Relaxed structures: I41/amd Mo2N(001) on I4/mcm Mo5Si3(100)

5 cells of Mo2N(001) on 2 of Mo5Si3(100), with [2-10] along [010]; the film is strained by +2.8% and +1.2% in the plane and −1.2% along its normal. The learned potential PET-MAD placed the film on the substrate, for up to three pairs of terminations. DFT then relaxed up to 6 Å on each side of the interface, with the rest of the substrate held and the rest of the film rigid, and the same atoms of each slab alone.

The interface (120 Mo, 30 N and 36 Si atoms), relaxed in r2SCAN+rVV10:
186
Lattice="0 9.6335 0 -9.7839 0 0 0 0 38.4" pbc="T T F"
Si -7.349 1.567 6.649
Si -2.457 1.567 6.649
Si -4.891 8.067 6.644
Si 0.001 8.067 6.644
Mo -7.332 4.005 7.351
Mo -2.441 4.005 7.351
Mo -9.782 5.633 7.351
Mo -4.89 5.633 7.351
Mo -4.897 0.711 7.748
Mo -0.005 0.711 7.748
Mo -7.338 8.925 7.751
Mo -2.446 8.925 7.751
Si -9.777 3.202 8.123
Si -4.885 3.202 8.123
Si -7.337 6.435 8.127
Si -2.445 6.435 8.127
Mo -7.335 2.172 9.119
Mo -2.443 2.172 9.119
Mo -9.783 7.466 9.117
Mo -4.891 7.466 9.117
Mo -8.561 4.818 9.827
Mo -6.114 4.818 9.826
Mo -3.669 4.818 9.827
Mo -1.222 4.818 9.826
Si -8.562 0.003 9.853
Si -6.116 0.001 9.854
Si -3.67 0.003 9.853
Si -1.224 0.001 9.854
Mo -4.891 2.188 10.559
Mo 0.001 2.188 10.559
Mo -7.337 7.449 10.56
Mo -2.445 7.449 10.56
Si -7.338 3.203 11.457
Si -2.446 3.203 11.457
Si -4.892 6.433 11.457
Si 0 6.433 11.457
Mo -7.338 0.74 11.981
Mo -2.446 0.74 11.981
Mo -4.892 8.894 11.981
Mo 0 8.894 11.981
Mo -4.892 4.077 12.484
Mo 0 4.077 12.484
Mo -7.338 5.556 12.484
Mo -2.446 5.556 12.484
Si -4.892 1.611 13.03
Si 0 1.611 13.03
Si -7.338 8.022 13.03
Si -2.446 8.022 13.03
Mo -7.338 2.66 13.901
Mo -2.446 2.66 13.901
Mo -4.892 6.974 13.901
Mo 0 6.974 13.901
Mo -8.561 0 14.641
Mo -6.115 0 14.641
Mo -3.669 0 14.641
Mo -1.223 0 14.641
Si -8.561 4.817 14.641
Si -6.115 4.817 14.641
Si -3.669 4.817 14.641
Si -1.223 4.817 14.641
Mo -2.452 6.974 15.345
Mo -4.895 2.652 15.373
Mo 0.001 2.656 15.376
Mo -7.332 6.991 15.39
Si -2.443 1.612 16.243
Si -0.002 8.022 16.247
Si -7.322 1.593 16.252
Si -4.89 8.038 16.291
Mo -7.353 4.055 16.79
Mo -2.466 4.071 16.767
Mo -9.775 5.542 16.777
Mo -4.915 5.577 16.794
Mo -9.726 0.748 17.305
Mo -4.917 0.758 17.335
Mo -7.323 8.84 17.338
Mo -2.446 8.917 17.283
Si -2.448 6.428 17.748
Si -9.77 3.214 17.844
Si -4.845 3.25 17.808
Si -7.374 6.334 17.834
Mo -7.234 2.113 18.743
Mo -2.418 2.22 18.691
Mo -0.01 7.48 18.713
Mo -4.946 7.39 18.794
Si -1.168 0.059 19.421
Mo -1.276 4.865 19.416
Si -3.676 9.575 19.445
Si -8.542 0.083 19.507
Mo -6.132 4.74 19.459
Mo -3.694 4.96 19.477
Mo -8.612 4.715 19.584
Si -6.08 9.571 19.676
Mo -2.343 7.573 19.982
Mo -4.697 2.201 20.07
Mo -7.64 7.384 20.063
Mo -0.147 2.244 20.206
Mo -7.529 2.325 21.275
N -8.958 3.765 21.512
Mo -2.376 0.491 21.625
Mo -0.421 6.324 21.675
Mo -1.804 3.4 21.77
Mo -4.694 4.166 21.832
N -1.528 8.057 21.878
Mo -9.245 9.105 21.864
N -3.535 2.275 21.951
Mo -7.369 5.189 21.991
Mo -3.614 6.891 22.011
Mo -6.197 8.147 21.996
N -7.331 0.393 22.088
N -5.498 6.118 22.072
Mo -5.369 1.116 22.271
Mo -9.478 4.25 23.535
Mo -0.509 1.421 23.597
Mo -8.385 7.124 23.642
N -2.485 0.373 23.734
Mo -2.532 5.198 23.674
N -8.424 2.326 23.799
Mo -6.502 3.244 23.779
N -0.585 6.128 23.808
Mo -4.279 8.979 23.803
N -4.473 4.236 23.943
Mo -1.62 8.033 23.903
Mo -3.561 2.322 24.034
N -6.552 8.056 24.013
Mo -7.539 0.381 24.074
Mo -5.548 6.153 24.088
Mo -5.478 1.324 25.649
Mo -1.61 3.234 25.643
N -0.628 1.335 25.735
Mo -7.464 5.212 25.651
Mo -3.49 7.096 25.663
Mo -9.459 9.04 25.655
Mo -2.536 0.394 25.85
N -6.501 3.27 25.842
N -2.558 5.176 25.786
N -8.491 7.092 25.766
N -4.573 9.029 25.835
Mo -8.459 2.345 25.889
Mo -0.636 6.197 25.914
Mo -4.537 4.231 25.98
Mo -6.509 8.098 26.015
Mo -7.471 0.38 27.547
Mo -3.557 2.307 27.547
Mo -9.428 4.234 27.547
Mo -5.514 6.16 27.547
Mo -1.601 8.087 27.547
N -5.515 1.328 27.731
N -1.601 3.255 27.731
N -7.471 5.181 27.731
N -3.558 7.108 27.731
N -9.428 9.035 27.731
Mo -0.628 1.33 27.86
Mo -6.498 3.257 27.86
Mo -2.585 5.184 27.86
Mo -8.455 7.11 27.86
Mo -4.542 9.037 27.86
N -7.476 0.343 29.594
N -3.563 2.27 29.594
N -9.433 4.196 29.594
N -5.519 6.123 29.594
N -1.606 8.05 29.594
Mo -2.591 0.376 29.683
Mo -8.461 2.302 29.683
Mo -4.548 4.229 29.683
Mo -0.634 6.156 29.683
Mo -6.505 8.082 29.683
Mo -5.517 1.339 29.829
Mo -1.603 3.266 29.829
Mo -7.474 5.193 29.829
Mo -3.56 7.12 29.829
Mo -9.431 9.046 29.829
Mo -0.598 1.269 31.48
Mo -6.468 3.196 31.48
Mo -2.555 5.123 31.48
Mo -8.425 7.049 31.48
Mo -4.511 8.976 31.48
Mo -7.495 0.447 31.556
Mo -3.581 2.374 31.556
Mo -9.451 4.301 31.556
Mo -5.538 6.227 31.556
Mo -1.624 8.154 31.556
N -2.629 0.43 31.813
N -8.499 2.356 31.813
N -4.585 4.283 31.813
N -0.672 6.21 31.813
N -6.542 8.136 31.813

The strained slab of I41/amd Mo2N(001) alone (60 Mo and 30 N atoms), relaxed in r2SCAN+rVV10:
90
Lattice="0 9.6335 0 -9.7839 0 0 0 0 24" pbc="T T F"
N -7.548 0.439 6.934
N -3.635 2.365 6.935
N -9.505 4.292 6.934
N -5.591 6.218 6.934
N -1.677 8.145 6.934
Mo -2.641 0.447 7.18
Mo -8.511 2.375 7.179
Mo -4.598 4.301 7.18
Mo -0.683 6.227 7.18
Mo -6.555 8.155 7.179
Mo -5.592 1.393 7.303
Mo -1.679 3.319 7.303
Mo -7.549 5.247 7.303
Mo -3.635 7.173 7.303
Mo -9.505 9.1 7.303
Mo -0.692 1.401 8.902
Mo -6.563 3.328 8.902
Mo -2.649 5.254 8.901
Mo -8.52 7.182 8.901
Mo -4.606 9.107 8.902
Mo -7.564 0.418 9.062
Mo -3.649 2.346 9.062
Mo -9.521 4.271 9.062
Mo -5.606 6.199 9.062
Mo -1.693 8.126 9.062
N -2.666 0.419 9.162
N -8.537 2.346 9.162
N -4.623 4.273 9.162
N -0.71 6.2 9.162
N -6.58 8.126 9.162
Mo -5.601 1.387 10.889
Mo -1.688 3.313 10.889
Mo -7.558 5.24 10.889
Mo -3.645 7.167 10.889
Mo -9.515 9.094 10.889
N -0.702 1.385 11.013
N -6.572 3.312 11.014
N -2.658 5.239 11.014
N -8.529 7.166 11.013
N -4.615 9.092 11.014
Mo -2.647 0.432 11.22
Mo -8.517 2.358 11.22
Mo -4.604 4.285 11.22
Mo -0.69 6.212 11.22
Mo -6.561 8.138 11.22
Mo -7.541 0.428 12.782
Mo -3.627 2.355 12.782
Mo -9.498 4.282 12.782
Mo -5.584 6.208 12.782
Mo -1.671 8.135 12.782
N -5.585 1.376 12.966
N -1.671 3.303 12.966
N -7.542 5.229 12.966
N -3.628 7.156 12.966
N -9.498 9.083 12.966
Mo -0.698 1.378 13.095
Mo -6.569 3.305 13.095
Mo -2.655 5.232 13.095
Mo -8.525 7.158 13.095
Mo -4.612 9.085 13.095
N -7.546 0.391 14.828
N -3.633 2.318 14.828
N -9.503 4.244 14.828
N -5.59 6.171 14.828
N -1.676 8.098 14.828
Mo -2.661 0.424 14.917
Mo -8.531 2.35 14.917
Mo -4.618 4.277 14.917
Mo -0.704 6.204 14.917
Mo -6.575 8.13 14.917
Mo -5.587 1.387 15.063
Mo -1.674 3.314 15.063
Mo -7.544 5.241 15.063
Mo -3.63 7.168 15.063
Mo -9.501 9.094 15.063
Mo -0.668 1.317 16.714
Mo -6.538 3.244 16.714
Mo -2.625 5.171 16.714
Mo -8.495 7.098 16.714
Mo -4.582 9.024 16.714
Mo -7.565 0.495 16.791
Mo -3.651 2.422 16.791
Mo -9.521 4.349 16.791
Mo -5.608 6.275 16.791
Mo -1.694 8.202 16.791
N -2.699 0.478 17.048
N -8.569 2.404 17.048
N -4.655 4.331 17.048
N -0.742 6.258 17.048
N -6.612 8.184 17.048

The interface (120 Mo, 30 N and 36 Si atoms), relaxed in r2SCAN+rVV10:
186
Lattice="0 9.6335 0 -9.7839 0 0 0 0 38.4" pbc="T T F"
Mo -7.321 2.57 6.821
Mo -2.429 2.57 6.821
Mo -9.765 7.062 6.823
Mo -4.873 7.062 6.823
Si -8.557 4.809 7.093
Si -6.11 4.82 7.095
Si -3.665 4.809 7.093
Si -1.218 4.82 7.095
Mo -8.559 0.005 7.448
Mo -3.667 0.005 7.448
Mo -6.115 9.629 7.445
Mo -1.223 9.629 7.445
Mo -9.779 2.651 7.98
Mo -4.887 2.651 7.98
Mo -7.338 6.98 7.98
Mo -2.446 6.98 7.98
Si -7.335 1.615 9.014
Si -2.443 1.615 9.014
Si -4.894 8.021 9.013
Si -0.002 8.021 9.013
Mo -7.333 4.139 9.377
Mo -2.441 4.139 9.377
Mo -9.78 5.494 9.376
Mo -4.888 5.494 9.376
Mo -9.782 0.751 9.978
Mo -4.89 0.751 9.978
Mo -7.339 8.885 9.979
Mo -2.447 8.885 9.979
Si -9.781 3.202 10.468
Si -4.889 3.202 10.468
Si -7.337 6.433 10.466
Si -2.445 6.433 10.466
Mo -7.337 2.168 11.398
Mo -2.445 2.168 11.398
Mo -4.892 7.466 11.399
Mo 0 7.466 11.399
Si -8.561 0 12.105
Si -6.115 0 12.105
Si -3.669 0 12.105
Si -1.223 0 12.105
Mo -8.561 4.817 12.105
Mo -6.115 4.817 12.105
Mo -3.669 4.817 12.105
Mo -1.223 4.817 12.105
Mo -4.892 2.157 12.845
Mo 0 2.157 12.845
Mo -7.338 7.477 12.845
Mo -2.446 7.477 12.845
Si -7.338 3.205 13.716
Si -2.446 3.205 13.716
Si -4.892 6.428 13.716
Si 0 6.428 13.716
Mo -7.338 0.74 14.262
Mo -2.446 0.74 14.262
Mo -4.892 8.894 14.262
Mo 0 8.894 14.262
Mo -4.892 4.077 14.765
Mo 0 4.077 14.765
Mo -7.338 5.556 14.765
Mo -2.446 5.556 14.765
Si -4.879 1.609 15.315
Si -0.006 1.612 15.313
Si -7.364 8.007 15.327
Si -2.414 8.042 15.284
Mo -2.452 2.64 16.185
Mo -7.34 2.657 16.202
Mo -9.755 6.981 16.186
Mo -4.949 6.963 16.156
Mo -8.523 0.036 16.927
Si -6.159 4.779 16.93
Si -3.707 4.815 16.851
Si -1.219 4.822 16.903
Mo -6.087 9.607 16.896
Mo -3.649 9.612 16.93
Mo -1.196 0.01 16.967
Si -8.563 4.807 17.012
Mo -2.435 6.978 17.52
Mo -0.012 2.658 17.648
Mo -4.892 2.641 17.661
Mo -7.352 6.949 17.737
Si -4.8 7.9 18.54
Si -7.231 1.682 18.584
Si -2.438 1.581 18.661
Si -9.73 8.115 18.653
Mo -2.553 4.051 18.943
Mo -5.008 5.452 18.992
Mo -0.068 5.683 19.06
Mo -7.4 4.065 19.382
Mo -4.942 0.593 19.52
Mo -7.203 8.914 19.51
Mo -2.388 8.892 19.621
Mo -9.505 0.856 19.654
Si -2.862 6.397 19.838
Si -0.432 3.443 19.981
Si -4.752 3.016 20.152
Si -7.033 6.474 20.23
Mo -4.823 7.544 21.236
Mo -6.911 1.778 21.352
N -5.778 9.434 21.421
N -7.826 3.571 21.534
Mo -2.762 3.67 21.585
Mo -8.852 5.362 21.57
Mo -5.645 4.707 21.724
Mo -0.883 9.388 21.725
Mo -3.645 0.821 21.777
N -3.767 5.583 21.892
N -9.703 7.498 21.852
Mo -7.866 8.389 21.903
N -1.856 1.726 21.952
Mo -1.773 6.558 21.963
Mo -9.724 2.522 22.075
N -4.786 7.516 23.44
N -6.723 1.74 23.497
Mo -4.78 2.7 23.492
Mo -6.714 6.585 23.489
Mo -2.909 8.432 23.539
Mo -8.6 0.696 23.566
Mo -0.89 4.598 23.591
Mo -5.722 9.494 23.577
Mo -7.634 3.736 23.667
N -2.852 3.664 23.727
N -8.679 5.592 23.706
N -0.874 9.434 23.813
Mo -3.747 5.614 23.884
Mo -9.666 7.534 23.91
Mo -1.85 1.737 23.971
Mo -3.84 0.769 25.479
Mo -9.606 2.703 25.466
Mo -5.763 4.62 25.475
Mo -1.857 6.57 25.491
Mo -7.648 8.482 25.47
N -8.664 0.782 25.628
Mo -6.726 1.765 25.63
N -4.769 2.707 25.583
N -0.84 4.635 25.645
N -6.713 6.553 25.582
Mo -4.807 7.573 25.608
N -2.82 8.491 25.617
Mo -2.83 3.697 25.784
Mo -8.657 5.572 25.759
Mo -0.863 9.466 25.822
Mo -1.825 1.756 27.365
Mo -7.696 3.683 27.365
Mo -3.782 5.61 27.365
Mo -9.652 7.537 27.365
Mo -5.739 9.463 27.365
N -3.783 0.778 27.549
N -9.653 2.704 27.549
N -5.739 4.631 27.549
N -1.826 6.558 27.549
N -7.696 8.485 27.549
Mo -8.68 0.78 27.678
Mo -4.766 2.707 27.678
Mo -0.853 4.633 27.678
Mo -6.723 6.56 27.678
Mo -2.809 8.487 27.678
N -1.83 1.719 29.412
N -7.701 3.646 29.412
N -3.787 5.573 29.412
N -9.658 7.499 29.412
N -5.744 9.426 29.412
Mo -6.729 1.752 29.5
Mo -2.816 3.679 29.5
Mo -8.686 5.605 29.5
Mo -4.772 7.532 29.5
Mo -0.859 9.459 29.5
Mo -3.785 0.789 29.646
Mo -9.655 2.716 29.646
Mo -5.742 4.643 29.646
Mo -1.828 6.569 29.646
Mo -7.698 8.496 29.646
Mo -8.65 0.719 31.297
Mo -4.736 2.646 31.297
Mo -0.823 4.572 31.297
Mo -6.693 6.499 31.297
Mo -2.779 8.426 31.297
Mo -1.849 1.824 31.374
Mo -7.719 3.75 31.374
Mo -3.806 5.677 31.374
Mo -9.676 7.604 31.374
Mo -5.762 9.53 31.374
N -6.767 1.806 31.631
N -2.853 3.733 31.631
N -8.723 5.659 31.631
N -4.81 7.586 31.631
N -0.896 9.513 31.631

The interface (120 Mo, 30 N and 36 Si atoms), relaxed in r2SCAN+rVV10:
186
Lattice="0 9.6335 0 -9.7839 0 0 0 0 40.32" pbc="T T F"
Mo -7.338 4.135 7.212
Mo -2.446 4.135 7.212
Mo -4.892 5.502 7.212
Mo 0 5.502 7.212
Si -9.778 3.092 7.845
Si -4.886 3.092 7.845
Si -7.332 6.548 7.842
Si -2.44 6.548 7.842
Mo -7.335 2.23 8.859
Mo -2.443 2.23 8.859
Mo -9.78 7.41 8.858
Mo -4.888 7.41 8.858
Si -8.562 0.003 9.315
Si -6.117 0.002 9.319
Si -3.67 0.003 9.315
Si -1.225 0.002 9.319
Mo -8.56 4.82 9.564
Mo -6.114 4.819 9.564
Mo -3.668 4.82 9.564
Mo -1.222 4.819 9.564
Mo -4.893 2.15 10.235
Mo -0.001 2.15 10.235
Mo -7.337 7.492 10.234
Mo -2.445 7.492 10.234
Si -7.336 3.187 11.183
Si -2.445 3.187 11.183
Si -9.782 6.451 11.184
Si -4.89 6.451 11.184
Mo -7.34 0.682 11.629
Mo -2.448 0.682 11.629
Mo -9.781 8.952 11.626
Mo -4.889 8.952 11.626
Mo -4.892 4.063 12.191
Mo 0 4.063 12.191
Mo -7.336 5.572 12.191
Mo -2.444 5.572 12.191
Si -4.892 1.611 12.72
Si 0 1.611 12.72
Si -7.338 8.022 12.72
Si -2.446 8.022 12.72
Mo -7.338 2.66 13.591
Mo -2.446 2.66 13.591
Mo -4.892 6.974 13.591
Mo 0 6.974 13.591
Mo -8.561 0 14.331
Mo -6.115 0 14.331
Mo -3.669 0 14.331
Mo -1.223 0 14.331
Si -8.561 4.817 14.331
Si -6.115 4.817 14.331
Si -3.669 4.817 14.331
Si -1.223 4.817 14.331
Mo -4.892 2.66 15.071
Mo 0 2.66 15.071
Mo -7.338 6.974 15.071
Mo -2.446 6.974 15.071
Si -7.339 1.598 15.94
Si -2.442 1.599 15.933
Si -9.779 8.031 15.94
Si -4.891 8.028 15.92
Mo -7.355 4.043 16.475
Mo -2.429 4.046 16.488
Mo -9.781 5.588 16.477
Mo -4.895 5.576 16.467
Mo -9.773 0.694 17.037
Mo -4.886 0.692 17.021
Mo -7.335 8.93 17.029
Mo -2.421 8.922 17.031
Si -4.877 3.182 17.463
Si -0.021 3.21 17.54
Si -7.327 6.432 17.505
Si -2.46 6.442 17.492
Mo -7.374 2.144 18.415
Mo -2.408 2.128 18.395
Mo -9.771 7.48 18.423
Mo -4.87 7.473 18.355
Mo -6.121 4.744 19.069
Mo -8.558 4.841 19.113
Mo -3.676 4.786 19.086
Mo -1.223 4.908 19.13
Si -6.106 9.606 19.321
Si -3.632 9.577 19.316
Si -8.543 9.626 19.377
Si -1.193 9.625 19.364
Mo -4.865 2.061 19.691
Mo -2.417 7.44 19.829
Mo -7.265 7.463 19.8
Mo -9.759 2.187 19.88
Si -4.87 6.537 20.708
Si -2.341 3.057 20.764
Si -7.38 3.045 20.88
Si -9.609 6.823 20.936
Mo -4.856 3.706 21.423
Mo -0.091 4.28 21.451
Mo -7.177 5.578 21.497
Mo -2.696 5.6 21.596
N -2.329 8.905 22.95
N -8.114 0.748 23.036
Mo -1.31 7.158 23.008
Mo -0.33 0.108 23.231
Mo -3.199 1.093 23.235
Mo -6.24 2.011 23.22
Mo -8.916 2.655 23.187
N -6.208 6.828 23.206
Mo -4.184 7.745 23.228
Mo -7.335 8.504 23.178
N -4.339 2.914 23.298
Mo -2.271 3.745 23.276
Mo -5.087 5.17 23.374
N -0.324 4.615 23.456
Mo -8.413 5.727 23.581
Mo -5.263 9.628 24.949
Mo -1.268 1.811 25.035
Mo -9.208 7.803 25.034
Mo -7.181 3.748 25.064
Mo -3.175 5.938 25.068
N -1.31 6.756 25.09
Mo -2.338 8.734 25.084
Mo -8.221 0.912 25.155
N -3.335 0.967 25.229
N -9.22 2.861 25.24
N -7.195 8.685 25.244
Mo -4.409 2.883 25.336
N -5.332 4.774 25.337
Mo -6.234 6.778 25.291
Mo -0.441 4.737 25.477
Mo -0.365 0.01 27.011
Mo -6.223 1.899 27.009
Mo -2.343 3.849 27.014
Mo -8.252 5.758 26.996
Mo -4.323 7.692 26.98
N -1.393 1.902 27.143
N -7.267 3.832 27.149
N -3.348 5.772 27.143
N -9.201 7.709 27.136
N -5.286 9.614 27.104
Mo -1.346 6.765 27.238
Mo -3.328 0.978 27.285
Mo -9.168 2.885 27.319
Mo -7.238 8.688 27.306
Mo -5.266 4.832 27.353
Mo -8.205 0.962 28.894
Mo -4.292 2.888 28.894
Mo -0.378 4.815 28.894
Mo -6.248 6.742 28.894
Mo -2.335 8.668 28.894
N -6.249 1.91 29.078
N -2.336 3.836 29.078
N -8.206 5.763 29.078
N -4.292 7.69 29.078
N -0.379 9.616 29.078
Mo -1.362 1.912 29.207
Mo -7.233 3.838 29.207
Mo -3.319 5.765 29.207
Mo -9.19 7.692 29.207
Mo -5.276 9.618 29.207
N -8.211 0.924 30.94
N -4.297 2.851 30.94
N -0.383 4.778 30.94
N -6.254 6.705 30.94
N -2.34 8.631 30.94
Mo -3.325 0.957 31.029
Mo -9.196 2.884 31.029
Mo -5.282 4.811 31.029
Mo -1.368 6.737 31.029
Mo -7.239 8.664 31.029
Mo -6.251 1.921 31.175
Mo -2.338 3.848 31.175
Mo -8.208 5.774 31.175
Mo -4.295 7.701 31.175
Mo -0.381 9.628 31.175
Mo -1.332 1.851 32.826
Mo -7.203 3.778 32.826
Mo -3.289 5.704 32.826
Mo -9.159 7.631 32.826
Mo -5.246 9.558 32.826
Mo -8.229 1.029 32.902
Mo -4.315 2.955 32.902
Mo -0.402 4.882 32.902
Mo -6.272 6.809 32.902
Mo -2.358 8.736 32.902
N -3.363 1.011 33.16
N -9.233 2.938 33.16
N -5.32 4.865 33.16
N -1.406 6.791 33.16
N -7.277 8.718 33.16
